Relaxed structures from a DFT study of the reaction O-H* + SiH(NMe2)3 → O-SiH(NMe2)2* + HNMe2 (first ligand exchange) on hydroxylated monoclinic ZrO2(-111), with 4.5 bridging OH per nm²

They can include metastable forms and reference structures, such as a clean host or a free molecule. Learned potentials proposed many of the starting structures, and made any amorphous part.

A slab (C6H31N3O78SiZr36), relaxed in r2SCAN+rVV10 with the first 45 atoms held:
155
Lattice="11.9703 0 0 -4.9808 11.1149 0 0 0 27.5" pbc="T T F"
H 0.136 2.003 6.001
H 6.455 5.707 6.001
H 0.808 9.414 6
H 7.439 2.711 6.131
H 1.79 6.416 6.131
H -3.862 10.115 6.135
O -0.314 2.757 6.399
O 6.005 6.461 6.4
O 0.357 10.167 6.4
O 7.946 3.331 6.665
O 2.297 7.037 6.664
O -3.355 10.739 6.665
O 10.665 0.424 7.316
O 5.014 4.129 7.315
O -0.636 7.834 7.316
O 4.149 0.677 7.63
O 8.146 0.699 7.563
Zr 9.684 2.355 7.648
O -1.501 4.382 7.631
O 2.496 4.404 7.561
Zr 4.033 6.059 7.648
O -3.155 8.109 7.562
O 4.819 8.087 7.63
Zr -1.617 9.764 7.647
Zr 3.741 2.632 8.046
Zr -1.91 6.337 8.046
Zr 4.411 10.042 8.046
Zr 6.226 0.108 8.101
Zr 0.575 3.813 8.1
Zr 6.894 7.518 8.101
O 1.751 2.014 8.175
O 8.07 5.719 8.178
O 2.42 9.424 8.178
Zr 0.501 0.4 8.405
Zr 6.821 4.106 8.405
Zr 1.17 7.811 8.405
O 5.89 2.14 8.743
O 0.24 5.845 8.743
O 6.559 9.55 8.743
O -0.659 2.231 9.026
O 5.661 5.936 9.027
O 0.01 9.641 9.027
O 8.57 3.07 9.241
O 2.919 6.775 9.241
O -2.731 10.48 9.241
O 3.787 2.993 9.999
O -1.845 6.721 9.989
O 4.46 10.424 9.98
O 6.676 0.202 10.309
O 1.038 3.89 10.334
O 7.348 7.589 10.304
O 0.248 0.325 10.54
O 6.56 4.017 10.545
O 0.913 7.719 10.543
Zr 5.553 2.029 10.848
Zr 6.23 9.439 10.842
Zr -0.091 5.737 10.858
O -1.399 4.175 11.028
O 4.922 7.874 11.044
O 4.242 0.46 11.051
Zr 0.401 9.74 11.138
Zr -0.281 2.336 11.176
Zr 6.041 6.035 11.169
Zr 8.617 3.567 11.26
Zr 2.975 7.249 11.255
Zr -2.69 10.948 11.286
O 9.732 1.749 11.399
O 4.079 5.417 11.4
O -1.542 9.138 11.44
Zr 8.428 0.177 11.573
Zr 2.772 3.85 11.61
Zr -2.876 7.572 11.573
O 1.773 1.845 11.932
O 8.105 5.587 11.885
O 2.469 9.28 11.855
O 7.297 2.004 12.116
O 1.652 5.694 12.126
O -4.004 9.395 12.057
O 5.233 10.39 12.405
O 4.548 2.89 12.464
O -1.094 6.607 12.457
O -0.243 2.791 13.214
O 6.064 6.424 13.19
O 0.498 10.26 13.152
O 8.975 3.67 13.401
O 3.346 7.363 13.395
O -2.38 11.02 13.497
O 8.1 0.045 13.673
O 2.427 3.737 13.717
O -3.176 7.463 13.668
Zr 7.822 5.493 14.038
Zr 2.24 9.177 14.001
Zr 1.493 1.75 14.076
O 0.923 7.613 14.237
Zr 7.789 2.097 14.326
Zr 2.097 5.791 14.329
Zr 4.586 3.255 14.406
O 6.588 3.881 14.355
Zr -1.065 7.023 14.401
Zr -3.621 9.397 14.407
Zr 5.245 10.661 14.363
O 0.278 0.138 14.53
O 6.342 8.826 14.468
Zr -0.571 10.972 14.682
O 5.853 1.482 14.847
O 9.823 1.533 14.782
Zr -1.361 3.565 14.796
O 4.166 5.2 14.825
Zr 4.968 7.245 14.778
O 0.176 5.24 14.873
O -1.481 9.046 14.919
O 3.315 1.71 15.127
O -2.322 5.492 15.106
O 3.969 9.199 15.164
O 6.761 6.417 15.744
O 1.126 9.948 15.707
O 0.372 2.635 15.787
O 2.974 6.856 16.029
O 8.69 3.159 16.051
H 7.285 7.157 16.126
H 0.884 3.287 16.276
H 1.601 10.527 16.311
H 8.24 3.922 16.434
H 2.54 7.63 16.407
O -3.772 8.848 16.366
H -2.933 8.828 16.848
H -1.163 10.888 16.815
H 0.147 8.143 16.859
H -1.206 6.98 17.101
H 1.607 0.38 17.442
C -0.519 7.689 17.596
H 7.046 0.958 17.781
H 5.424 1.617 18.043
Si -0.935 10.393 18.219
H 0.085 7.084 18.287
N -1.281 8.712 18.289
H 2.445 9.617 18.408
C 1.635 0.58 18.514
C 6.186 0.96 18.469
H 1.423 1.645 18.663
N 0.668 10.743 18.679
H -2.907 7.468 18.782
H 0.821 0.004 18.977
N 2.931 0.235 19.072
C 1.647 9.787 19.147
C -2.207 8.158 19.267
H 6.532 1.404 19.411
H 1.173 8.831 19.362
H -2.786 8.956 19.729
H -1.676 7.608 20.055
H 2.126 10.142 20.068
C 3.079 0.577 20.47
H 2.92 1.651 20.624
H 4.084 0.328 20.814
H 2.356 0.043 21.105

A slab (C6H31N3O78SiZr36), relaxed in r2SCAN+rVV10 with the first 45 atoms held:
155
Lattice="11.9703 0 0 -4.9808 11.1149 0 0 0 27.5" pbc="T T F"
H 0.136 2.003 6.001
H 6.455 5.707 6.001
H 0.808 9.414 6
H 7.439 2.711 6.131
H 1.79 6.416 6.131
H -3.862 10.115 6.135
O -0.314 2.757 6.399
O 6.005 6.461 6.4
O 0.357 10.167 6.4
O 7.946 3.331 6.665
O 2.297 7.037 6.664
O -3.355 10.739 6.665
O 10.665 0.424 7.316
O 5.014 4.129 7.315
O -0.636 7.834 7.316
O 4.149 0.677 7.63
O 8.146 0.699 7.563
Zr 9.684 2.355 7.648
O -1.501 4.382 7.631
O 2.496 4.404 7.561
Zr 4.033 6.059 7.648
O -3.155 8.109 7.562
O 4.819 8.087 7.63
Zr -1.617 9.764 7.647
Zr 3.741 2.632 8.046
Zr -1.91 6.337 8.046
Zr 4.411 10.042 8.046
Zr 6.226 0.108 8.101
Zr 0.575 3.813 8.1
Zr 6.894 7.518 8.101
O 1.751 2.014 8.175
O 8.07 5.719 8.178
O 2.42 9.424 8.178
Zr 0.501 0.4 8.405
Zr 6.821 4.106 8.405
Zr 1.17 7.811 8.405
O 5.89 2.14 8.743
O 0.24 5.845 8.743
O 6.559 9.55 8.743
O -0.659 2.231 9.026
O 5.661 5.936 9.027
O 0.01 9.641 9.027
O 8.57 3.07 9.241
O 2.919 6.775 9.241
O -2.731 10.48 9.241
O 3.797 3.012 9.988
O -1.853 6.72 9.986
O 4.468 10.425 9.987
O 6.684 0.198 10.319
O 1.035 3.899 10.317
O 7.354 7.605 10.316
O 0.243 0.316 10.546
O 6.562 4.021 10.545
O 0.909 7.725 10.547
Zr 5.56 2.032 10.846
Zr -0.088 5.736 10.843
Zr 6.232 9.441 10.843
O 4.247 0.464 11.018
O -1.405 4.168 11.006
O 4.915 7.875 11.007
Zr -0.283 2.34 11.169
Zr 6.034 6.046 11.168
Zr 0.386 9.753 11.18
Zr 8.62 3.557 11.26
Zr 2.967 7.265 11.262
Zr -2.68 10.965 11.267
O 9.743 1.726 11.421
O 4.091 5.434 11.42
O -1.557 9.134 11.425
Zr 8.424 0.158 11.582
Zr 2.776 3.865 11.585
Zr -2.877 7.569 11.581
O 1.778 1.874 11.886
O 8.096 5.58 11.881
O 2.444 9.289 11.88
O 7.303 1.996 12.112
O 1.653 5.697 12.107
O -3.999 9.405 12.108
O 4.542 2.892 12.439
O -1.119 6.579 12.438
O 5.209 10.287 12.439
O -0.227 2.842 13.194
O 6.098 6.548 13.194
O 0.44 10.243 13.213
O 8.998 3.661 13.393
O 3.351 7.369 13.393
O -2.301 11.064 13.407
O 8.106 0.05 13.684
O 2.444 3.756 13.689
O -3.204 7.462 13.685
Zr 1.528 1.776 14.019
Zr 7.851 5.488 14.015
Zr 2.196 9.194 14.028
O 0.261 0.182 14.241
O 0.936 7.573 14.208
Zr 7.761 2.084 14.321
O 6.591 3.892 14.254
Zr 2.11 5.789 14.319
Zr -3.537 9.497 14.324
Zr 4.601 3.264 14.382
Zr -1.049 6.973 14.375
Zr 5.267 10.674 14.377
O 5.841 1.501 14.831
O 9.833 1.518 14.819
Zr -1.349 3.543 14.782
O 4.187 5.23 14.798
Zr 4.968 7.247 14.778
O -1.476 8.921 14.832
Zr -0.668 10.952 14.828
O 0.194 5.199 14.883
O 6.512 8.906 14.872
O 3.317 1.766 15.105
O -2.324 5.473 15.112
O 3.997 9.169 15.121
O 1.072 9.917 15.723
O 0.394 2.564 15.767
O 6.716 6.268 15.77
O 8.643 3.171 16.028
O 2.973 6.845 16.034
O -2.708 10.55 16.04
H 0.905 3.218 16.256
H 7.226 6.926 16.255
H 1.808 0.193 16.416
H 8.196 3.95 16.377
H 2.503 7.6 16.404
H 1.451 10.297 16.537
H 5.622 4.003 16.919
H 4.573 0.545 17.107
H 4.205 2.904 17.087
H 3.638 10.75 17.122
H 8.086 1.319 17.345
C 5.019 3.405 17.622
C 8.182 0.35 17.833
Si 5.422 0.771 18.317
N 5.833 2.424 18.309
H 4.556 4.12 18.315
H 2.47 8.946 18.33
H -1.84 10.207 18.287
N 1.913 10.981 18.31
H 7.578 3.591 18.527
H 8.894 0.461 18.662
C 2.024 9.7 18.99
C 6.869 3.013 19.132
H 1.042 9.344 19.302
C -1.632 10.335 19.351
N 4.386 0.212 19.556
H 7.434 2.237 19.65
H -1.349 9.355 19.766
H -2.562 10.641 19.846
H 6.443 3.687 19.888
H 2.664 9.776 19.879
C 4.712 0.432 20.949
H 5.461 1.221 21.048
H 0.127 10.641 21.432
H 3.824 0.744 21.511

A slab (C6H31N3O78SiZr36), relaxed in r2SCAN+rVV10 with the first 45 atoms held:
155
Lattice="11.9703 0 0 -4.9808 11.1149 0 0 0 27.5" pbc="T T F"
H 0.136 2.003 6.001
H 6.455 5.707 6.001
H 0.808 9.414 6
H 7.439 2.711 6.131
H 1.79 6.416 6.131
H -3.862 10.115 6.135
O -0.314 2.757 6.399
O 6.005 6.461 6.4
O 0.357 10.167 6.4
O 7.946 3.331 6.665
O 2.297 7.037 6.664
O -3.355 10.739 6.665
O 10.665 0.424 7.316
O 5.014 4.129 7.315
O -0.636 7.834 7.316
O 4.149 0.677 7.63
O 8.146 0.699 7.563
Zr 9.684 2.355 7.648
O -1.501 4.382 7.631
O 2.496 4.404 7.561
Zr 4.033 6.059 7.648
O -3.155 8.109 7.562
O 4.819 8.087 7.63
Zr -1.617 9.764 7.647
Zr 3.741 2.632 8.046
Zr -1.91 6.337 8.046
Zr 4.411 10.042 8.046
Zr 6.226 0.108 8.101
Zr 0.575 3.813 8.1
Zr 6.894 7.518 8.101
O 1.751 2.014 8.175
O 8.07 5.719 8.178
O 2.42 9.424 8.178
Zr 0.501 0.4 8.405
Zr 6.821 4.106 8.405
Zr 1.17 7.811 8.405
O 5.89 2.14 8.743
O 0.24 5.845 8.743
O 6.559 9.55 8.743
O -0.659 2.231 9.026
O 5.661 5.936 9.027
O 0.01 9.641 9.027
O 8.57 3.07 9.241
O 2.919 6.775 9.241
O -2.731 10.48 9.241
O 3.797 3.01 9.994
O -1.852 6.718 9.987
O 4.467 10.427 9.985
O 6.682 0.2 10.321
O 1.04 3.9 10.321
O 7.353 7.602 10.312
O 0.243 0.317 10.546
O 6.562 4.021 10.545
O 0.91 7.724 10.547
Zr -0.085 5.735 10.845
Zr 6.23 9.439 10.841
Zr 5.556 2.036 10.853
O 4.246 0.465 11.023
O -1.403 4.17 11.002
O 4.914 7.873 11.007
Zr -0.281 2.342 11.168
Zr 6.035 6.045 11.167
Zr 0.386 9.752 11.178
Zr 8.623 3.56 11.256
Zr 2.968 7.263 11.26
Zr -2.681 10.963 11.266
O 9.743 1.727 11.42
O 4.091 5.433 11.418
O -1.558 9.133 11.421
Zr 8.425 0.16 11.577
Zr 2.783 3.863 11.599
Zr -2.876 7.568 11.578
O 1.781 1.874 11.887
O 8.096 5.582 11.881
O 2.445 9.287 11.877
O 7.305 2.001 12.114
O 1.655 5.697 12.116
O -4.004 9.4 12.099
O -1.112 6.583 12.44
O 5.201 10.283 12.434
O 4.552 2.897 12.461
O -0.229 2.845 13.189
O 6.099 6.542 13.193
O 0.439 10.234 13.21
O 8.999 3.667 13.386
O 3.35 7.368 13.394
O -2.313 11.049 13.401
O 8.102 0.048 13.679
O 2.443 3.754 13.705
O -3.202 7.466 13.683
Zr 1.521 1.77 14.014
Zr 7.849 5.489 14.016
Zr 2.197 9.192 14.02
O 0.246 0.184 14.221
O 0.94 7.579 14.233
Zr 7.769 2.088 14.308
O 6.597 3.889 14.285
Zr 2.115 5.787 14.323
Zr -3.552 9.493 14.317
Zr 4.609 3.248 14.42
Zr -1.047 6.979 14.377
Zr 5.256 10.674 14.371
O 5.859 1.477 14.832
O 9.826 1.518 14.813
Zr -1.349 3.551 14.781
O 4.199 5.226 14.799
Zr 4.967 7.25 14.778
O -1.474 8.927 14.843
Zr -0.681 10.941 14.819
O 0.197 5.201 14.887
O 6.497 8.905 14.859
O 3.316 1.741 15.078
O -2.321 5.483 15.106
O 3.987 9.175 15.124
O 1.078 9.92 15.749
O 0.392 2.567 15.765
O 6.725 6.292 15.767
O 8.682 3.195 16.014
O 2.992 6.84 16.038
O -2.778 10.531 16.033
H 0.895 3.252 16.22
H 7.234 6.962 16.237
H 1.722 0.16 16.413
H 8.245 3.974 16.377
H 2.533 7.598 16.419
H 1.544 10.484 16.374
H 4.375 0.417 17.008
H 7.517 1.622 17.145
H 3.534 4.432 17.096
H 2.776 2.837 17.349
H 5.97 4.661 17.471
H 3.075 11.087 17.543
N 4.84 2.904 17.747
C 3.519 3.539 17.731
C 7.646 0.911 17.956
Si 4.853 1.226 18.169
C 5.867 3.843 18.192
H 6.83 3.345 18.289
H -2.029 10.257 18.384
H 8.423 1.323 18.614
N 6.406 0.693 18.669
H 3.205 3.858 18.736
H 5.616 4.284 19.168
N 3.664 0.867 19.338
H 1.882 9.842 19.31
C -2.087 10.754 19.353
H -3.144 10.966 19.558
C 1.567 10.813 19.717
H -1.735 10.058 20.129
H 0.626 10.673 20.246
H 7.307 0.013 20.444
H 4.203 2.521 20.506
C 3.59 1.619 20.572
H 2.558 1.924 20.785
H 3.948 1.035 21.433

A slab (C6H31N3O78SiZr36), relaxed in r2SCAN+rVV10 with the first 45 atoms held:
155
Lattice="11.9703 0 0 -4.9808 11.1149 0 0 0 27.5" pbc="T T F"
H 0.136 2.003 6.001
H 6.455 5.707 6.001
H 0.808 9.414 6
H 7.439 2.71 6.131
H 1.79 6.416 6.131
H -3.862 10.115 6.135
O -0.314 2.757 6.399
O 6.005 6.461 6.4
O 0.357 10.167 6.4
O 7.946 3.331 6.665
O 2.297 7.037 6.664
O -3.355 10.739 6.665
O 10.665 0.424 7.316
O 5.014 4.129 7.315
O -0.636 7.834 7.316
O 4.15 0.677 7.63
O 8.146 0.699 7.563
Zr 9.684 2.355 7.648
O -1.501 4.382 7.631
O 2.496 4.404 7.561
Zr 4.033 6.059 7.648
O -3.154 8.109 7.562
O 4.819 8.087 7.63
Zr -1.617 9.764 7.648
Zr 3.741 2.632 8.046
Zr -1.91 6.337 8.046
Zr 4.411 10.042 8.046
Zr 6.226 0.108 8.101
Zr 0.575 3.813 8.1
Zr 6.894 7.518 8.101
O 1.75 2.014 8.175
O 8.07 5.719 8.178
O 2.42 9.424 8.178
Zr 0.501 0.4 8.405
Zr 6.821 4.106 8.405
Zr 1.17 7.811 8.405
O 5.89 2.14 8.743
O 0.24 5.845 8.743
O 6.559 9.55 8.743
O -0.659 2.231 9.026
O 5.661 5.936 9.027
O 0.01 9.641 9.027
O 8.57 3.07 9.241
O 2.919 6.775 9.241
O -2.731 10.48 9.24
O 3.797 3.012 9.988
O -1.853 6.72 9.986
O 4.468 10.425 9.987
O 6.684 0.198 10.319
O 1.035 3.899 10.316
O 7.354 7.605 10.315
O 0.242 0.315 10.545
O 6.562 4.02 10.545
O 0.909 7.726 10.547
Zr 5.56 2.032 10.846
Zr -0.089 5.735 10.843
Zr 6.232 9.44 10.843
O 4.247 0.464 11.018
O -1.405 4.168 11.006
O 4.915 7.874 11.006
Zr -0.283 2.34 11.168
Zr 6.034 6.046 11.167
Zr 0.386 9.752 11.18
Zr 8.62 3.557 11.26
Zr 2.966 7.265 11.261
Zr -2.68 10.965 11.267
O 9.743 1.725 11.421
O 4.091 5.434 11.419
O -1.558 9.134 11.425
Zr 8.424 0.158 11.581
Zr 2.776 3.865 11.584
Zr -2.877 7.569 11.581
O 1.778 1.873 11.885
O 8.095 5.58 11.881
O 2.444 9.289 11.88
O 7.303 1.996 12.112
O 1.653 5.697 12.107
O -3.999 9.405 12.108
O 4.542 2.892 12.438
O -1.119 6.579 12.438
O 5.208 10.287 12.439
O -0.228 2.841 13.194
O 6.098 6.548 13.193
O 0.44 10.243 13.213
O 8.997 3.66 13.393
O 3.35 7.369 13.393
O -2.301 11.064 13.406
O 8.105 0.05 13.684
O 2.444 3.756 13.688
O -3.204 7.462 13.685
Zr 1.527 1.776 14.018
Zr 7.85 5.488 14.015
Zr 2.195 9.194 14.027
O 0.26 0.182 14.241
O 0.935 7.572 14.21
Zr 7.76 2.083 14.32
O 6.591 3.892 14.255
Zr 2.11 5.788 14.318
Zr -3.537 9.496 14.323
Zr 4.601 3.264 14.381
Zr -1.049 6.972 14.375
Zr 5.267 10.674 14.376
O 5.84 1.499 14.828
O 9.833 1.518 14.818
Zr -1.35 3.543 14.782
O 4.187 5.23 14.796
Zr 4.967 7.247 14.778
O -1.477 8.921 14.832
Zr -0.669 10.952 14.828
O 0.193 5.198 14.882
O 6.512 8.905 14.871
O 3.316 1.766 15.104
O -2.325 5.472 15.112
O 3.997 9.168 15.12
O 1.072 9.918 15.724
O 0.393 2.563 15.767
O 6.716 6.269 15.769
O 8.644 3.169 16.028
O 2.975 6.844 16.033
O -2.708 10.552 16.038
H 0.904 3.218 16.255
H 7.226 6.928 16.253
H 1.809 0.195 16.412
H 8.195 3.948 16.377
H 2.506 7.6 16.405
H 1.448 10.297 16.539
H 5.613 4.015 16.918
H 4.571 0.549 17.107
H 4.2 2.91 17.088
H 3.62 10.733 17.133
H 8.081 1.308 17.348
C 5.014 3.413 17.621
C 8.172 0.341 17.842
Si 5.415 0.781 18.32
N 5.834 2.431 18.302
H 4.551 4.124 18.318
H 2.43 8.942 18.35
H -1.859 10.233 18.294
N 1.901 10.986 18.328
H 7.575 3.605 18.52
H 8.889 0.451 18.667
C 2.003 9.707 19.012
C 6.869 3.021 19.125
H 1.021 9.366 19.339
C -1.66 10.373 19.357
N 4.37 0.237 19.559
H 7.439 2.246 19.638
H -1.395 9.396 19.79
H -2.591 10.7 19.838
H 6.443 3.691 19.884
H 2.657 9.778 19.891
C 4.691 0.469 20.95
H 5.454 1.245 21.044
H 0.087 10.676 21.447
H 3.805 0.804 21.503

A slab (C4H24N2O78SiZr36), relaxed in r2SCAN+rVV10 with the first 45 atoms held:
145
Lattice="11.9703 0 0 -4.9808 11.1149 0 0 0 27.5" pbc="T T F"
H 0.136 2.003 6.001
H 6.455 5.707 6.001
H 0.808 9.414 6
H 7.439 2.711 6.131
H 1.79 6.416 6.131
H -3.862 10.115 6.135
O -0.314 2.757 6.399
O 6.005 6.461 6.4
O 0.357 10.167 6.4
O 7.946 3.331 6.665
O 2.297 7.037 6.664
O -3.355 10.739 6.665
O 10.665 0.424 7.316
O 5.014 4.129 7.315
O -0.636 7.834 7.316
O 4.149 0.677 7.63
O 8.146 0.699 7.563
Zr 9.684 2.355 7.648
O -1.501 4.382 7.631
O 2.496 4.404 7.561
Zr 4.033 6.059 7.648
O -3.155 8.109 7.562
O 4.819 8.087 7.63
Zr -1.617 9.764 7.647
Zr 3.741 2.632 8.046
Zr -1.91 6.337 8.046
Zr 4.411 10.042 8.046
Zr 6.226 0.108 8.101
Zr 0.575 3.813 8.1
Zr 6.894 7.518 8.101
O 1.751 2.014 8.175
O 8.07 5.719 8.178
O 2.42 9.424 8.178
Zr 0.501 0.4 8.405
Zr 6.821 4.106 8.405
Zr 1.17 7.811 8.405
O 5.89 2.14 8.743
O 0.24 5.845 8.743
O 6.559 9.55 8.743
O -0.659 2.231 9.026
O 5.661 5.936 9.027
O 0.01 9.641 9.027
O 8.57 3.07 9.241
O 2.919 6.775 9.241
O -2.731 10.48 9.241
O 3.794 3.013 9.993
O -1.847 6.722 9.989
O 4.476 10.452 9.97
O 6.679 0.204 10.312
O 1.038 3.898 10.326
O 7.353 7.601 10.307
O 0.247 0.321 10.546
O 6.566 4.028 10.543
O 0.905 7.718 10.546
Zr 5.56 2.04 10.843
Zr 6.228 9.44 10.832
Zr -0.088 5.734 10.855
O 4.249 0.468 11.018
O -1.404 4.172 11.005
O 4.911 7.865 10.981
Zr -0.27 2.336 11.197
Zr 6.031 6.047 11.164
Zr 0.387 9.75 11.163
Zr 8.625 3.567 11.258
Zr 2.97 7.251 11.251
Zr -2.681 10.985 11.276
O 4.092 5.425 11.425
O -1.553 9.146 11.439
O 9.753 1.731 11.452
Zr 8.42 0.167 11.558
Zr 2.765 3.851 11.607
Zr -2.872 7.575 11.568
O 2.452 9.284 11.842
O 1.792 1.879 11.91
O 8.097 5.596 11.888
O 7.307 2.014 12.105
O 1.649 5.692 12.127
O -3.993 9.397 12.074
O 4.552 2.892 12.449
O 5.132 10.219 12.396
O -1.11 6.608 12.456
O -0.191 2.925 13.197
O 6.101 6.574 13.194
O 0.467 10.23 13.196
O 9.01 3.694 13.395
O 3.334 7.351 13.384
O -2.269 11.074 13.436
O 8.111 0.067 13.666
O 2.45 3.74 13.722
O -3.183 7.517 13.682
O 0.188 0.211 13.841
Zr 7.845 5.518 14.021
Zr 2.237 9.18 13.975
Zr 1.523 1.746 14.091
Zr 7.802 2.11 14.314
O 6.605 3.912 14.264
Zr 2.095 5.788 14.337
O 0.922 7.619 14.272
Zr -3.585 9.546 14.26
Zr 5.264 10.702 14.31
Zr 4.611 3.277 14.382
Zr -1.071 7.042 14.392
O 9.846 1.529 14.803
Zr -1.329 3.606 14.76
O 0.155 5.246 14.839
O 4.189 5.235 14.8
Zr 4.959 7.258 14.779
Zr -0.58 10.981 14.81
O 5.894 1.512 14.87
O 6.511 8.969 14.851
O -1.554 9.027 14.998
O 3.386 1.75 15.124
O -2.338 5.537 15.119
O 4.015 9.171 15.08
O 0.344 2.573 15.745
O 1.234 9.99 15.699
O 6.712 6.317 15.764
O -3.369 10.906 15.928
O 8.678 3.175 16.028
O 2.991 6.869 16.021
H 1.766 10.642 16.165
H 7.233 6.943 16.277
H 0.149 1.913 16.418
H 8.219 3.931 16.413
H 2.536 7.638 16.384
H 7.668 8.915 17.295
N -0.978 10.95 17.279
Si 2.231 0.16 17.357
H -1.262 8.866 17.439
H 4.57 1.857 17.499
H 5.872 0.692 17.783
H 2.12 1.58 17.758
H 0.384 9.408 17.756
C 4.806 0.886 17.93
C -0.668 9.648 17.908
C 7.863 9.06 18.36
N -3.55 10.377 18.577
H -3.446 8.256 18.718
H 6.905 8.958 18.885
H 4.62 0.924 19.011
H -0.883 9.671 18.982
C -3.414 10.726 19.975
H 1.944 0.631 20.076
H -2.728 10.055 20.512
H -4.385 10.677 20.483

A slab (C4H24N2O78SiZr36), relaxed in r2SCAN+rVV10 with the first 45 atoms held:
145
Lattice="11.9703 0 0 -4.9808 11.1149 0 0 0 27.5" pbc="T T F"
H 0.136 2.003 6.001
H 6.455 5.707 6.001
H 0.808 9.414 6
H 7.439 2.711 6.131
H 1.79 6.416 6.131
H -3.862 10.115 6.135
O -0.314 2.757 6.399
O 6.005 6.461 6.4
O 0.357 10.167 6.4
O 7.946 3.331 6.665
O 2.297 7.037 6.664
O -3.355 10.739 6.665
O 10.665 0.424 7.316
O 5.014 4.129 7.315
O -0.636 7.834 7.316
O 4.149 0.677 7.63
O 8.146 0.699 7.563
Zr 9.684 2.355 7.648
O -1.501 4.382 7.631
O 2.496 4.404 7.561
Zr 4.033 6.059 7.648
O -3.155 8.109 7.562
O 4.819 8.087 7.63
Zr -1.617 9.764 7.647
Zr 3.741 2.632 8.046
Zr -1.91 6.337 8.046
Zr 4.411 10.042 8.046
Zr 6.226 0.108 8.101
Zr 0.575 3.813 8.1
Zr 6.894 7.518 8.101
O 1.751 2.014 8.175
O 8.07 5.719 8.178
O 2.42 9.424 8.178
Zr 0.501 0.4 8.405
Zr 6.821 4.106 8.405
Zr 1.17 7.811 8.405
O 5.89 2.14 8.743
O 0.24 5.845 8.743
O 6.559 9.55 8.743
O -0.659 2.231 9.026
O 5.661 5.936 9.027
O 0.01 9.641 9.027
O 8.57 3.07 9.241
O 2.919 6.775 9.241
O -2.731 10.48 9.241
O 3.795 3.004 9.997
O -1.846 6.731 9.988
O 4.462 10.433 9.976
O 6.68 0.2 10.31
O 1.04 3.896 10.327
O 7.35 7.593 10.307
O 0.246 0.324 10.544
O 6.565 4.022 10.548
O 0.911 7.718 10.541
Zr 5.558 2.032 10.85
Zr 6.226 9.441 10.843
Zr -0.09 5.737 10.858
O 4.242 0.464 11.028
O -1.404 4.179 11.006
O 4.918 7.867 11.027
Zr 0.398 9.74 11.127
Zr -0.277 2.342 11.178
Zr 6.042 6.041 11.172
Zr 8.622 3.568 11.26
Zr 2.973 7.246 11.258
Zr -2.689 10.962 11.278
O 9.743 1.743 11.422
O 4.088 5.418 11.409
O -1.543 9.144 11.444
Zr 8.431 0.168 11.577
Zr 2.774 3.853 11.605
Zr -2.876 7.575 11.576
O 1.78 1.862 11.913
O 8.108 5.596 11.888
O 2.456 9.276 11.863
O 7.306 2.005 12.114
O 1.652 5.692 12.124
O -4.001 9.398 12.064
O 5.191 10.317 12.405
O 4.55 2.878 12.467
O -1.104 6.612 12.457
O 0.494 10.283 13.141
O -0.211 2.882 13.191
O 6.084 6.469 13.197
O 8.99 3.694 13.4
O 3.339 7.351 13.396
O -2.344 11.036 13.468
O 8.093 0.045 13.683
O 2.45 3.739 13.715
O -3.176 7.491 13.696
Zr 7.838 5.494 14.036
Zr 2.234 9.172 14.006
Zr 1.505 1.787 14.066
O 0.241 0.179 14.234
Zr 7.8 2.108 14.318
O 6.595 3.887 14.323
Zr 2.1 5.783 14.344
O 0.924 7.62 14.257
Zr -3.59 9.47 14.35
Zr 4.594 3.25 14.412
Zr -1.066 7.026 14.399
Zr 5.234 10.674 14.368
O 6.399 8.839 14.601
O 9.827 1.543 14.748
Zr -0.556 10.963 14.668
Zr -1.33 3.58 14.786
O 0.162 5.243 14.817
O 4.18 5.201 14.815
Zr 4.965 7.249 14.779
O 5.873 1.488 14.858
O -1.484 9.051 14.946
O 3.338 1.679 15.138
O -2.329 5.515 15.127
O 3.961 9.172 15.135
O 0.366 2.596 15.746
O 1.105 9.987 15.739
O 6.719 6.327 15.774
O 8.707 3.155 16.046
O 2.983 6.843 16.034
H 1.631 10.642 16.21
H 7.203 6.982 16.292
H 8.262 3.911 16.445
H 2.53 7.602 16.419
O -3.653 9.875 16.368
H 0.281 1.917 16.459
H 5.744 10.677 16.541
Si 7.032 10.3 17.221
H 2.462 0.568 17.812
N 0.38 0.73 17.946
H 4.474 9.491 18.064
N 6.5 8.964 18.153
H 10.321 1.162 18.286
H -3.554 8.139 18.332
C 1.714 1.049 18.442
H 1.878 2.131 18.398
H 4.779 7.811 18.516
C 5.139 8.841 18.637
C 11.296 1.339 18.747
H 7.086 7.007 18.655
H -0.528 2.423 18.799
C 7.427 8.043 18.785
H 1.862 0.725 19.481
H 5.045 9.102 19.702
H 11.273 0.952 19.775
H 7.525 8.223 19.865
